Relaxed structures from a DFT study of the aqueous oxidation of the Si-H bond of Si(SiH3)3-H (a cluster model of silicon) by H2SO5; 3 further explicit waters, its parts already together, one-step oxidation

They can include metastable forms and fragments. Learned potentials proposed many of the starting structures.

The reactants' complex (18 H, 8 O, 1 S and 4 Si atoms, singlet), relaxed in B3LYP-D4 in a continuum of water:
31
pbc="F F F"
Si 2.07 2.155 -0.044
Si 1.255 1.643 2.097
Si -1.095 1.719 2.212
Si 2.197 -0.386 2.812
H 1.771 2.704 3.014
O -0.537 -2.767 -1.768
O -0.174 -2.964 -0.393
S -0.985 -1.89 0.592
O -0.39 -0.584 0.301
O -0.641 -2.429 1.882
O -2.384 -1.972 0.209
O -0.966 0.63 -1.945
O 0.908 -0.811 -3.046
O -3.177 -0.59 -2.162
H 2.018 0.967 -0.933
H 1.281 3.245 -0.678
H 3.487 2.602 0.043
H -1.71 1.967 0.884
H -1.486 2.851 3.099
H -1.671 0.482 2.795
H 2.303 -1.361 1.698
H 1.411 -0.997 3.916
H 3.571 -0.125 3.321
H 0.133 -2.12 -2.111
H -0.755 0.289 -1.02
H -0.277 0.163 -2.521
H -3.077 -1.13 -1.347
H -1.894 0.209 -2.149
H 1.778 -0.504 -2.739
H -3.962 -0.038 -2.014
H 1 -0.961 -4.001

The products' complex (18 H, 8 O, 1 S and 4 Si atoms, singlet), relaxed in B3LYP-D4 in a continuum of water:
31
pbc="F F F"
Si -3.662 1.011 0.651
Si -1.729 0.347 -0.512
Si -2.097 -1.639 -1.718
Si -0.93 2.02 -1.952
H 0.83 1.498 0.832
O 1.592 2.085 0.655
O -0.458 0.145 0.64
S -0.249 -1.168 1.554
O -1.565 -1.505 2.063
O 0.696 -0.726 2.57
O 0.301 -2.171 0.643
O 3.423 -0.974 2.244
O 3.345 0.307 0.026
O 1.982 -1.327 -1.397
H -4.54 1.776 -0.273
H -4.419 -0.155 1.172
H -3.27 1.888 1.785
H -3.169 -1.327 -2.701
H -2.56 -2.741 -0.841
H -0.881 -2.062 -2.457
H -0.813 3.327 -1.257
H -1.899 2.151 -3.071
H 0.396 1.626 -2.493
H 1.773 2.537 1.494
H 2.455 -0.986 2.428
H 3.682 -1.904 2.152
H 3.46 -0.226 0.899
H 2.822 -0.318 -0.605
H 2.702 1.068 0.263
H 1.347 -1.675 -0.729
H 1.435 -0.881 -2.064
